Relaxed structures: Tc3Ti on amorphous HfO2

The learned potential PET-MAD made the oxide and the electrode by melting and quenching. DFT then relaxed the atoms toward forces of 0.1 eV/Å.

A periodic stack of oxide and electrode (Hf42O84Tc60Ti20), relaxed in r2SCAN:
206
Lattice="10.5 0 0 0 10.5 0 0 0 26.1392" pbc="T T T"
Hf 1.472 1.141 0.208
Hf 6.207 3.803 0.243
O 8.123 5.075 0.282
O 10.036 1.756 0.728
Hf 0.296 8.377 0.742
Hf 8.119 0.896 0.949
O 1.586 9.871 1.195
O 6.067 1.948 1.269
O 10.205 4.391 1.524
O 2.503 5.063 1.531
O 9.369 9.618 1.501
O 1.824 7.501 1.782
O 7.335 7.135 1.876
O 4.299 9.511 1.859
O 1.722 2 2.086
O 9.913 6.976 2.117
O 7.024 9.984 2.111
O 6.562 4.381 2.217
Hf 8.43 5.343 2.421
O 8.298 2.211 2.578
Hf 10.276 2.703 2.677
Hf 1.157 5.769 2.757
Hf 8.415 8.493 2.959
Hf 2.68 8.875 2.981
O 4.508 1.24 3.296
Hf 6.167 2.654 3.296
Hf 5.606 10.055 3.508
Hf 2.776 2.11 3.814
O 1.525 3.896 3.776
O 9.609 4.482 3.939
O 1.952 10.477 3.938
O 8.277 6.558 4.084
O 1.867 7.011 4.244
O 4.354 3.472 4.302
O 4.29 8.683 4.369
O 6.916 8.698 4.404
O 10.302 1.945 4.542
O 9.537 9.364 4.521
O 6.702 1.075 4.589
O 7.081 3.723 4.889
Hf 0.539 0.234 5.445
Hf 0.553 3.731 5.629
O 2.032 1.959 5.679
Hf 8.195 5.417 5.676
O 5.837 5.831 5.774
Hf 5.392 7.816 5.945
Hf 4.545 4.351 6.073
O 1.262 8.919 6.15
Hf 8.176 9.199 6.054
Hf 7.53 2.161 6.172
O 2.503 4.871 6.155
O 10.396 5.747 6.212
Hf 1.678 6.94 6.321
O 9.058 3.54 6.399
O 8.902 0.523 6.567
O 7.794 7.271 6.566
O 6.244 9.596 6.562
O 3.657 7.253 6.816
O 5.62 2.794 6.994
Tc 1.538 2.022 7.777
Tc 1.51 9.721 8.012
Tc 2.332 4.194 8.173
Tc 9.728 2.868 8.264
Tc 10.213 5.88 8.427
Tc 8.461 7.542 8.522
Tc 5.835 9.413 8.502
Ti 9.444 0.266 8.567
Ti 4.286 2.454 8.557
Ti 3.948 7.839 8.714
Tc 6.897 2.917 8.818
Tc 3.692 10.494 8.95
Tc 0.162 8.522 9.562
Tc 8.015 4.785 9.696
Ti 5.042 5.008 9.738
Tc 6.434 7.21 9.923
Tc 6.213 0.877 10.037
Ti 1.634 6.414 10.024
Tc 1.324 1.085 10.094
Ti 0.112 3.999 10.186
Tc 8.031 9.445 10.208
Tc 8.824 1.866 10.576
Tc 2.885 3.9 10.669
Tc 2.418 9.209 10.767
Tc 3.628 1.608 11.229
Ti 9.355 6.547 11.342
Ti 4.954 9.548 11.405
Ti 6.439 3.003 11.451
Tc 10.107 10.318 11.568
Ti 4 6.748 11.679
Tc 6.659 5.544 11.918
Tc 0.594 2.291 12.082
Tc 1.341 4.993 12.312
Tc 7.01 8.058 12.282
Tc 8.906 4.399 12.434
Tc 1.284 7.713 12.416
Tc 7.568 0.142 12.576
Tc 4.423 4.23 12.691
Tc 2.261 0.216 12.854
Tc 9.498 8.487 13.202
Ti 5.095 1.333 13.307
Tc 3.516 8.671 13.46
Ti 8.269 2.277 13.655
Tc 2.603 2.683 13.719
Tc 5.247 6.532 13.999
Tc 10.197 0.575 14.054
Tc 7.968 6.627 14.161
Tc 5.874 9.15 14.21
Tc 0.207 3.425 14.258
Tc 6.507 4.21 14.306
Tc 2.839 5.709 14.311
Ti 0.164 6.179 14.307
Ti 1.162 8.992 14.863
Ti 8.301 9.839 15.156
Tc 6.55 1.284 15.332
Tc 3.775 0.115 15.488
Tc 1.566 1.262 15.638
Ti 4.179 3.069 15.619
Tc 8.938 4.747 15.617
Tc 4.006 7.923 15.924
Tc 6.592 6.875 16.233
Ti 9.305 2.16 16.298
Ti 1.405 3.865 16.305
Tc 9.691 7.567 16.296
Tc 6.994 3.566 16.63
Tc 4.526 5.367 16.551
Tc 1.866 6.597 16.657
Tc 6.234 9.35 16.76
Tc 10.371 10.424 17.085
Tc 1.973 9.18 17.219
Tc 5.188 1.371 17.475
Tc 10.3 5.607 17.517
Tc 7.746 0.68 17.879
Tc 8.383 8.826 17.877
Tc 4.172 9.433 18.048
Ti 2.647 1.586 18.093
Tc 0.207 2.221 18.189
Tc 2.715 4.309 18.327
Tc 5.039 3.43 18.418
O 7.038 4.311 18.661
Ti 3.111 6.862 18.825
Hf 7.015 6.331 19.07
O 10.063 5.819 19.599
O 5.205 6.812 19.729
O 8.329 7.847 19.703
O 9.657 3.107 19.846
O 2.977 1.162 20.007
O 7.405 1.15 19.986
Hf 1.868 9.779 20.12
Hf 5.292 0.644 20.244
Hf 7.695 3.171 20.245
O 1.833 7.624 20.171
O 10.388 9.31 20.244
O 3.942 9.365 20.248
O 5.414 2.907 20.386
Hf 0.679 4.307 20.355
O 2.868 4.897 20.568
O 6.363 9.444 20.646
Hf 10.29 7.432 20.82
Hf 8.415 9.941 20.83
O 7.468 5.312 20.96
Hf 3.403 2.877 21.068
Hf 5.053 8.058 21.341
O 9.694 0.814 21.61
O 1.37 2.78 21.644
O 0.743 5.602 22.103
O 1.843 10.367 22.109
O 4.427 1.454 22.24
O 7.659 3.057 22.234
O 8.729 8.26 22.294
Hf 2.855 5.729 22.44
O 5.077 6.046 22.511
O 3.349 7.801 22.569
O 7.519 0.141 22.66
O 0.664 7.955 22.691
Hf 0.509 1.385 22.793
Hf 7.054 5.011 22.885
O 3.396 3.8 23.01
O 5.716 8.724 23.106
Hf 2.003 9.069 23.703
Hf 7.643 1.762 23.879
O 8.904 5.045 23.853
Hf 7.595 9.026 23.867
O 9.653 2.355 23.996
Hf 10.225 6.681 23.991
O 6.998 6.803 23.968
Hf 4.393 2.282 24.129
O 6.148 3.496 24.13
Hf 4.862 7.23 24.331
O 0.985 0.214 24.525
O 3.11 6.063 24.472
O 5.794 0.937 24.749
O 3.685 8.885 24.989
O 1.041 7.955 25.106
O 8.194 0.085 25.167
O 0.55 5.398 25.264
O 9.005 7.792 25.278
O 3.386 1.032 25.528
O 1.356 3.039 25.451
Hf 9.767 3.762 25.51
O 6.196 8.629 25.622
O 7.886 2.674 25.804
O 4.214 3.531 25.833
Hf 2.524 4.658 25.81
O 5.544 5.881 25.853
Hf 7.291 6.883 26.073
Hf 4.795 10.132 26.068

A periodic stack of oxide and electrode (Hf42O84Tc60Ti20), relaxed in r2SCAN:
206
Lattice="10.5 0 0 0 10.5 0 0 0 25.8853" pbc="T T T"
O 9.716 0.292 0.106
Hf 2.819 2.137 0.125
O 9.202 3.324 0.076
O 4.166 3.821 0.125
Hf 2.653 7.764 0.165
O 6.829 1.176 0.343
Hf 5.374 10.322 0.642
Hf 6.023 2.941 0.742
O 9.641 5.792 0.844
Hf 6.231 6.583 0.937
O 4.214 6.664 0.902
O 1.04 8.561 1.123
O 6.444 8.596 1.136
O 1.728 5.993 1.221
O 9.079 8.567 1.296
O 3.7 9.234 1.256
O 1.659 0.984 1.389
O 4.524 1.689 1.532
Hf 0.228 4.101 1.451
O 2.121 3.423 1.835
Hf 0.014 10.207 1.796
Hf 3.492 4.991 2.008
Hf 10.48 7.099 2.137
O 5.56 4.93 2.21
O 7.471 6.617 2.508
O 6.868 2.729 2.663
O 8.684 0.089 2.804
O 10.31 2.548 2.76
O 5.771 10.332 2.824
Hf 7.523 8.793 2.903
O 0.157 5.292 3.225
Hf 2.015 1.868 3.292
Hf 3.922 9.147 3.288
O 2.249 7.999 3.386
O 3.778 3.112 3.521
O 0.831 0.122 3.701
Hf 5.251 1.724 3.748
Hf 8.519 1.918 3.679
O 5.37 7.882 3.798
O 9.479 7.973 3.759
O 3.505 0.548 3.95
Hf 6.92 4.984 3.853
O 3.168 5.557 3.887
O 8.579 3.913 4.337
O 6.912 1.332 4.856
O 1.637 3.021 4.896
O 5.575 4.108 4.946
O 7.412 9.002 4.966
Hf 0.062 4.279 5.058
O 7.148 6.429 5.212
Hf 2.452 7.135 5.161
O 9.425 1.141 5.432
Hf 3.615 4.129 5.369
O 3.697 8.82 5.547
Hf 0.349 10.052 5.555
Hf 8.893 7.533 5.711
O 0.69 8.013 5.803
O 4.4 2.04 5.939
O 1.608 5.398 5.897
Hf 5.702 7.84 5.88
O 9.561 5.687 6.243
O 4.118 6.253 6.185
Hf 7.635 0.203 6.369
O 1.803 0.408 6.446
Hf 3.797 0.216 6.689
O 9.269 9.389 6.728
O 5.746 9.835 6.765
O 7.444 7.837 7.282
Tc 9.849 2.241 7.373
Tc 0.625 6.137 7.719
Tc 5.311 2.579 7.779
Ti 9.263 4.441 7.855
Tc 3.226 5.915 8.047
Tc 1.57 1.307 8.351
Tc 7.563 2.08 8.379
Tc 1.737 3.764 8.572
Ti 8.792 8.667 8.642
Tc 6.519 6.809 8.723
Ti 5.725 10.254 8.827
Tc 4.519 4.381 9.403
Tc 7.084 4.359 9.404
Tc 4.264 7.459 9.434
Tc 3.798 1.771 9.493
Tc 3.156 9.788 9.479
Ti 1.239 7.442 9.755
Tc 8.039 0.266 9.945
Tc 9.698 2.501 10.045
Tc 0.256 4.992 10.11
Tc 8.862 6.498 10.065
Tc 0.6 10.385 10.095
Ti 6.834 8.231 10.725
Tc 1.71 2.669 10.824
Ti 6.348 2.23 10.855
Ti 2.747 5.432 11.33
Tc 5.747 5.816 11.292
Tc 9.386 8.67 11.329
Tc 5.352 10.29 11.365
Tc 8.362 4.416 11.483
Tc 3.87 8.16 11.733
Ti 2.869 0.517 11.778
Tc 1.38 8.823 11.976
Tc 3.915 3.399 12.054
Ti 10.358 0.79 12.242
Tc 0.072 6.301 12.442
Tc 0.171 3.611 12.489
Tc 7.691 10.201 12.643
Tc 7.811 6.701 12.833
Tc 8.229 2.186 12.943
Tc 6.42 4.044 13.136
Tc 4.542 5.86 13.444
Ti 5.813 8.271 13.38
Ti 5.279 1.347 13.531
Ti 2.453 7.341 13.771
Tc 2.238 2.013 13.851
Tc 1.938 4.646 13.909
Tc 9.825 8.251 13.867
Tc 3.782 9.837 13.993
Tc 1.159 10.148 14.211
Ti 8.913 4.955 14.323
Tc 10.196 2.406 14.674
Tc 4.34 3.566 14.712
Ti 8.806 0.116 14.913
Tc 7.056 2.677 15.322
Tc 7.599 8.023 15.258
Tc 6.341 5.58 15.351
Tc 0.641 6.543 15.392
Tc 6.27 0.044 15.648
Tc 4.973 8.104 15.776
Ti 3.397 5.928 16.041
Tc 2.427 8.827 16.011
Ti 3.759 1.109 16.221
Tc 2.046 3.54 16.193
Ti 0.824 1.037 16.386
Tc 8.957 6.44 16.534
Tc 10.15 9.069 16.465
Tc 10.056 3.886 16.6
Tc 5.024 3.633 17.075
Tc 8.732 1.343 17.157
Tc 7.69 4.026 17.294
Ti 7.779 9.094 17.561
Tc 6.06 1.441 17.669
Tc 4.513 9.662 17.723
Ti 5.985 6.176 17.798
Ti 1.04 7.618 17.947
Tc 1.838 10.165 18.034
Tc 3.601 7.332 18.224
Tc 3.445 4.907 18.309
Tc 9.76 0.054 18.756
Hf 0.988 2.545 18.966
O 7.099 5.211 19.309
Hf 8.804 6.447 19.315
O 7.463 8.073 19.255
O 2.265 1.087 19.451
O 0.169 7.319 19.622
O 5.556 10.208 19.592
O 2.226 4.001 19.776
O 10.138 1.715 20.133
Hf 6.368 3.501 20.146
O 10.056 4.909 20.13
O 4.687 2.324 20.302
Hf 3.842 0.44 20.525
Hf 1.424 5.966 20.582
O 9.027 9.735 20.654
Hf 6.923 9.339 20.837
O 8.032 3.159 21.165
Hf 3.38 3.544 21.459
O 3.266 5.858 21.569
O 8.584 6.552 21.564
O 7.161 0.695 21.726
O 3.09 9.365 21.72
Hf 9.164 1.128 21.767
O 5.662 7.986 21.75
O 2.707 1.701 21.924
O 5.364 4.167 21.867
O 1.133 4.436 22.038
Hf 9.319 4.511 21.983
O 1.262 7.383 22.064
Hf 10.12 8.602 22.282
O 4.808 0.462 22.537
O 0.251 10.441 22.484
Hf 3.52 7.55 22.658
O 7.988 8.768 22.803
O 9.834 2.719 22.995
Hf 7.012 7.026 22.98
O 7.506 5.001 23.321
Hf 2.914 0.209 23.382
O 3.347 3.833 23.532
Hf 6.398 0.863 23.696
O 10.069 5.34 23.838
O 5.149 6.493 23.787
O 8.511 0.713 23.919
Hf 5.271 4.452 23.898
Hf 1.572 4.855 23.936
O 10.027 8.444 24.259
O 3.095 8.857 24.333
O 6.142 2.735 24.39
O 2.505 6.488 24.385
O 1.588 1.245 24.578
O 6.364 9.651 24.738
Hf 10.125 1.848 24.768
O 4.121 0.842 25.034
Hf 8.579 5.157 25.127
O 7.65 7.1 25.078
Hf 8.483 9.219 25.141
O 1.152 3.526 25.435
O 6.643 4.809 25.795

A periodic stack of oxide and electrode (Hf42O84Tc60Ti20), relaxed in r2SCAN:
206
Lattice="10.5 0 0 0 10.5 0 0 0 25.5381" pbc="T T T"
O 4.782 9.512 0.004
Hf 0.991 3.81 0.087
Hf 1.179 0.429 0.159
O 9.577 0.396 0.649
Hf 4.913 6.015 0.638
O 9.307 7.447 0.649
Hf 7.805 3.97 0.661
O 7.123 5.853 0.821
O 7.36 9.324 0.774
O 3.118 7.315 1.064
O 5.471 1.73 1.189
Hf 3.883 3.163 1.246
Hf 1.08 7.366 1.167
O 9.788 3.412 1.277
O 2.448 10.003 1.59
O 5.584 7.541 1.885
Hf 7.606 7.579 1.855
O 1.928 3.734 1.975
Hf 4.139 8.965 1.962
O 0.922 1.242 2.152
O 4.604 4.89 2.272
Hf 9.441 1.653 2.352
O 7.591 3.175 2.526
O 0.361 5.986 2.689
O 0.687 8.488 2.843
O 7.783 0.635 2.894
O 5.006 10.433 3.047
Hf 6.062 1.789 3.161
O 4.141 2.633 3.231
O 8.702 8.617 3.17
Hf 1.457 10.248 3.438
O 7.944 6.199 3.634
Hf 0.971 4.256 3.707
O 3.372 8.52 3.869
O 9.739 3.016 3.966
Hf 9.964 7.236 4.089
O 10.087 0.415 4.2
Hf 4.424 4.484 4.272
Hf 8.181 4.311 4.493
O 2.547 5.315 4.465
O 6.232 3.506 4.553
Hf 8.088 9.986 4.613
O 6.372 8.828 4.681
O 2.793 0.354 4.83
O 6.409 0.87 5.008
O 4.983 6.287 5.027
O 1.412 2.779 5.124
O 10.061 5.291 5.119
Hf 4.68 9.948 5.053
O 1.01 7.848 5.315
Hf 2.912 7.148 5.383
O 8.738 8.078 5.607
Hf 6.832 7.119 5.652
Hf 10.05 1.925 5.909
O 4.154 3.344 6.035
O 8.204 2.836 6.068
O 7.434 5.274 6.157
Hf 2.722 1.798 6.365
O 4.137 8.433 6.418
O 8.691 0.241 6.478
Hf 6.13 2.427 6.491
O 4.617 0.829 6.612
O 0.921 0.721 6.758
Tc 0.359 7.597 7.251
Tc 10.32 5.163 7.401
Tc 9.02 9.076 7.729
Tc 3.946 4.398 7.911
Ti 4.612 7.117 7.947
Ti 7.151 5.311 8.104
Tc 2.797 8.862 8.172
Tc 7.631 0.759 8.432
Tc 1.178 3.309 8.443
Tc 2.022 5.944 8.383
Tc 8.579 3.252 8.502
Tc 7.073 7.792 8.467
Ti 0.917 0.248 8.621
Tc 5.173 0.578 8.627
Tc 3.153 1.931 9.145
Ti 5.54 3.212 9.29
Tc 9.3 6.423 9.461
Tc 0.66 8.275 9.684
Tc 5.405 8.857 9.861
Tc 9.711 1.563 10.165
Tc 3.216 7.355 10.215
Ti 8.549 9.605 10.199
Tc 10.394 4.111 10.311
Tc 5.282 5.809 10.333
Tc 2.816 4.485 10.386
Ti 3.08 10.018 10.462
Tc 7.114 1.589 10.767
Ti 7.646 4.195 10.846
Tc 0.935 6.196 11.093
Ti 7.279 7.194 11.074
Ti 1.82 2.111 11.204
Tc 4.648 1.429 11.531
Tc 0.529 10.432 11.489
Tc 5.032 3.715 11.917
Tc 9.716 8.175 12.036
Tc 1.904 8.281 12.167
Ti 5.992 9.973 12.292
Ti 9.547 2.684 12.422
Tc 9.139 5.699 12.364
Tc 4.784 7.865 12.431
Ti 3.377 5.753 12.717
Tc 8.607 0.22 12.797
Tc 1.068 4.236 12.817
Tc 6.433 5.644 12.981
Tc 3.015 10.4 12.977
Ti 6.888 2.352 13.258
Tc 0.848 1.35 13.701
Tc 2.992 2.81 13.68
Ti 7.556 8.271 13.793
Tc 0.741 6.567 13.876
Tc 0.176 9.429 14.192
Tc 4.873 1.282 14.371
Tc 8.353 4.299 14.372
Tc 5.203 4.144 14.544
Tc 2.763 7.998 14.561
Tc 5.109 6.66 14.924
Tc 8.992 1.68 14.956
Ti 4.952 9.164 14.978
Tc 7.032 0.095 15.112
Tc 2.627 5.255 15.141
Tc 9.19 6.942 15.079
Tc 0.582 3.548 15.255
Ti 2.57 0.221 15.38
Tc 6.672 2.687 16.03
Tc 3.522 2.8 16.249
Tc 8.734 9.293 16.303
Tc 7.073 5.544 16.37
Tc 0.805 8.355 16.366
Tc 0.189 0.744 16.452
Tc 9.13 3.971 16.703
Tc 6.644 8.005 16.751
Tc 3.205 7.357 16.911
Tc 4.391 5.077 17.009
Tc 0.948 5.779 16.972
Ti 4.957 0.964 17.16
Tc 9.225 6.651 17.495
Ti 8.523 1.329 17.65
Tc 2.278 0.605 17.665
Ti 1.421 3.135 17.723
Ti 6.016 3.402 18.187
O 6.206 8.203 18.737
O 5.092 1.787 19.042
O 4.639 4.887 19.119
Hf 6.231 6.193 19.111
O 9.593 7.991 19.136
O 3.345 7.656 19.184
Hf 1.426 8.662 19.277
Hf 2.632 5.619 19.393
Hf 7.9 9.194 19.409
O 8.121 0.705 19.469
O 2.019 3.464 19.623
O 2.965 10.181 19.61
O 7.128 3.268 19.872
Hf 3.173 1.697 19.954
O 7.877 5.833 20.119
O 1.195 6.861 20.191
O 6.118 9.997 20.397
Hf 6.429 1.45 20.625
Hf 4.55 8.762 20.603
O 10.143 4.832 20.722
O 5.36 6.918 20.891
Hf 9.765 6.914 20.935
O 0.51 9.25 20.985
O 8.038 8.181 21.219
Hf 8.235 4.123 21.365
O 4.557 1.525 21.521
O 2.623 5.127 21.517
Hf 1.049 3.7 21.592
O 2.023 1.872 21.746
O 3.146 9.086 21.992
O 9.743 2.779 22.126
O 7.316 2.274 22.325
O 8.661 5.874 22.448
Hf 6.814 7.022 22.429
O 6.519 4.808 22.514
O 5.579 8.699 22.648
Hf 1.169 9.036 22.829
O 10.475 7.409 22.888
Hf 3.311 1.652 23.331
O 4.045 3.575 23.287
O 1.332 4.264 23.54
Hf 3.018 5.449 23.484
O 10.212 10.369 23.553
Hf 9.096 1.631 23.68
Hf 5.973 3.257 23.654
O 2.424 7.396 23.675
Hf 4.058 8.592 23.861
O 7.751 0.034 24.013
O 5.168 1.294 23.997
O 7.915 7.666 24.076
O 2.494 10.351 24.057
O 4.843 6.615 24.155
Hf 9.446 6.293 24.302
O 8.928 4.408 24.581
O 0.276 2.112 24.719
O 7.519 2.288 25.023
Hf 8.995 9.258 25.032
O 0.665 8.893 25.341
Hf 6.312 0.392 25.413
O 2.663 2.147 25.405
O 5.673 4.049 25.514
O 3.193 4.804 25.496
O 0.632 5.824 25.462

A periodic stack of oxide and electrode (Hf42O84Tc60Ti20), relaxed in r2SCAN:
206
Lattice="10.5 0 0 0 10.5 0 0 0 25.8867" pbc="T T T"
Hf 8.62 8.976 0.105
Hf 5.651 1.467 0.281
Hf 5.582 6.498 0.35
O 1.964 0.13 0.674
O 6.912 8.211 0.849
O 9.79 7.504 0.939
O 4.572 10.317 0.859
O 1.854 7.827 1.009
O 1.445 5.297 1.065
O 7.144 0.452 1.218
O 6.97 5.309 1.336
O 4.091 5.129 1.497
O 4.338 7.773 1.508
O 9.713 10.02 1.51
O 2.484 2.908 1.598
O 9.377 4.59 1.59
O 10.319 2.048 1.651
O 4.797 2.143 2.015
Hf 2.902 0.805 2.426
Hf 0.661 3.791 2.361
Hf 2.852 6.517 2.369
Hf 5.965 9.421 2.379
Hf 0.256 8.432 2.517
Hf 8.597 0.979 2.726
O 7.654 2.694 2.921
Hf 7.865 4.639 3.108
Hf 4.128 3.666 3.169
O 1.625 9.742 3.294
O 2.264 4.595 3.543
O 1.199 6.901 3.495
O 4.42 10.276 3.483
O 5.773 4.747 3.582
O 7.298 10.335 3.708
O 9.316 8.276 3.751
O 1.941 1.694 3.871
O 5.854 8.127 3.938
O 9.836 4.032 3.958
O 3.729 6.523 4.218
O 9.706 0.995 4.545
O 7.804 6.108 4.556
O 4.235 2.898 5.027
Hf 5.683 6.317 5.04
Hf 1.286 0.027 5.176
Hf 1.957 5.918 5.277
Hf 5.057 9.508 5.359
Hf 9.067 7.415 5.505
Hf 10.066 2.838 5.574
O 1.085 4.189 5.922
O 3.141 10.045 5.874
O 10.167 9.435 5.99
Hf 8.342 0.07 6.111
O 8.076 2.365 6.065
O 6.164 4.639 6.103
O 0.515 7.035 6.138
O 7.585 8.664 6.073
O 6.189 0.461 6.165
Hf 5.991 2.617 6.191
O 1.18 1.699 6.36
O 4.872 7.746 6.373
O 3.373 5.129 6.525
Hf 2.805 3.089 6.75
O 4.494 2.231 7.485
Ti 0.467 8.545 7.663
Tc 0.282 4.368 7.906
Tc 2.696 9.614 7.895
Tc 6.664 5.046 8.001
Ti 8.318 2.741 8.082
Tc 7.692 8.113 8.178
Ti 0.551 1.469 8.318
Ti 5.206 7.577 8.272
Tc 6.537 0.292 8.543
Tc 2.948 5.435 8.518
Tc 8.959 5.6 8.659
Tc 9.167 0.012 9.071
Ti 5.419 2.6 9.164
Tc 2.96 0.978 9.491
Tc 2.171 3.439 9.704
Tc 2.483 7.455 9.816
Tc 9.61 7.895 9.772
Tc 4.93 4.981 9.899
Tc 4.172 9.302 10.036
Tc 10 3.393 10.215
Tc 7.076 6.609 10.215
Tc 0.802 5.666 10.252
Ti 1.183 9.648 10.319
Tc 7.455 4.1 10.367
Tc 6.979 9.293 10.482
Ti 7.991 1.572 10.67
Tc 5.268 0.812 11.006
Tc 0.657 1.363 11.216
Tc 5.032 7.294 11.252
Tc 9.054 5.608 11.729
Tc 3.148 2.603 11.752
Ti 3.118 5.299 11.757
Tc 9.383 9.857 11.819
Tc 0.288 7.539 11.93
Tc 3.043 0.07 12.12
Ti 5.835 3.058 12.165
Tc 0.805 3.686 12.477
Tc 7.993 7.897 12.47
Tc 2.704 8.096 12.477
Tc 8.546 3.302 12.674
Tc 6.321 5.442 12.74
Tc 7.258 0.529 12.863
Tc 5.277 9.289 12.852
Tc 9.715 1.29 13.45
Tc 0.864 9.632 13.491
Tc 4.621 1.479 13.656
Ti 1.251 5.733 13.823
Tc 4.187 6.638 13.839
Tc 3.635 3.895 14.138
Ti 1.741 1.602 14.169
Tc 8.458 5.522 14.189
Tc 9.839 7.707 14.501
Tc 6.84 7.703 14.557
Ti 7.295 2.415 14.817
Tc 3.408 10.05 14.843
Tc 10.113 3.663 14.874
Ti 8.613 9.818 15.046
Tc 6.043 10.353 15.146
Ti 1.952 7.844 15.334
Ti 5.746 5.135 15.611
Tc 4.818 7.988 15.913
Tc 1.863 3.507 16.016
Tc 4.717 2.195 16.132
Tc 0.672 9.979 16.062
Tc 0.064 5.662 16.197
Tc 9.962 1.603 16.279
Tc 3.022 5.88 16.254
Tc 8.323 3.935 16.657
Tc 7.745 6.551 16.686
Tc 7.349 1.331 16.991
Ti 2.328 1.024 17.123
Ti 9.8 7.996 17.28
Tc 4.739 10.427 17.332
Tc 3.076 8.691 17.509
Ti 6.933 8.896 17.452
Ti 3.738 3.861 17.654
Tc 6.288 3.797 17.814
Tc 4.888 6.462 17.849
Ti 0.014 3.39 17.937
Tc 8.994 10.315 17.881
O 1.976 0.805 19.002
O 0.074 7.618 19.001
Hf 7.275 6.474 19.322
O 4.838 0.351 19.423
Hf 1.005 9.46 19.482
O 3.527 3.35 19.628
O 2.805 8.624 19.568
O 6.876 8.581 19.576
O 0.223 2.721 19.918
O 8.877 5.205 19.929
O 9.391 10.013 19.974
O 6.155 3.775 20.083
O 5.202 6.748 20.107
Hf 4.739 8.89 20.067
O 7.811 1.78 20.38
Hf 3.874 5.216 20.43
Hf 2.177 2.13 20.468
Hf 5.66 1.737 20.626
O 1.963 5.628 20.585
Hf 0.16 6.439 20.649
Hf 9.714 1.271 20.989
Hf 7.949 3.799 21.009
O 1.142 0.309 21.272
O 8.68 7.377 21.291
Hf 7.883 9.22 21.271
O 0.842 8.194 21.479
O 6.047 10.184 21.539
O 3.798 1.59 21.78
O 3.822 8.844 22.015
O 4.398 4.587 22.241
O 8.685 0.209 22.445
O 9.245 2.797 22.386
O 1.584 2.888 22.384
O 7.243 5.082 22.398
O 10.096 5.485 22.397
O 6.507 2.535 22.563
Hf 1.92 9.303 22.722
O 7.067 8.258 23.034
Hf 8.419 6.617 23.242
Hf 5.362 9.381 23.392
Hf 2.815 1.694 23.623
Hf 0.286 3.93 23.59
Hf 5.736 4.258 23.581
Hf 8.023 1.583 23.82
O 1.178 0.437 23.899
O 3.583 10.293 24.115
O 6.336 0.401 24.415
O 1.698 5.23 24.443
O 9.493 7.953 24.403
O 1.828 8.172 24.393
O 7.036 5.824 24.734
O 9.612 5.421 24.776
O 4.184 2.599 24.865
O 9.46 2.821 24.877
O 4.818 8.041 24.851
O 1.534 2.731 25.007
O 4.551 5.197 24.993
O 9.082 0.276 25.059
O 6.884 2.973 25.229
Hf 0.637 6.805 25.398
Hf 0.307 1.115 25.772
Hf 2.913 4.181 25.807
Hf 8.251 4.441 25.857
Hf 3.255 8.992 25.856
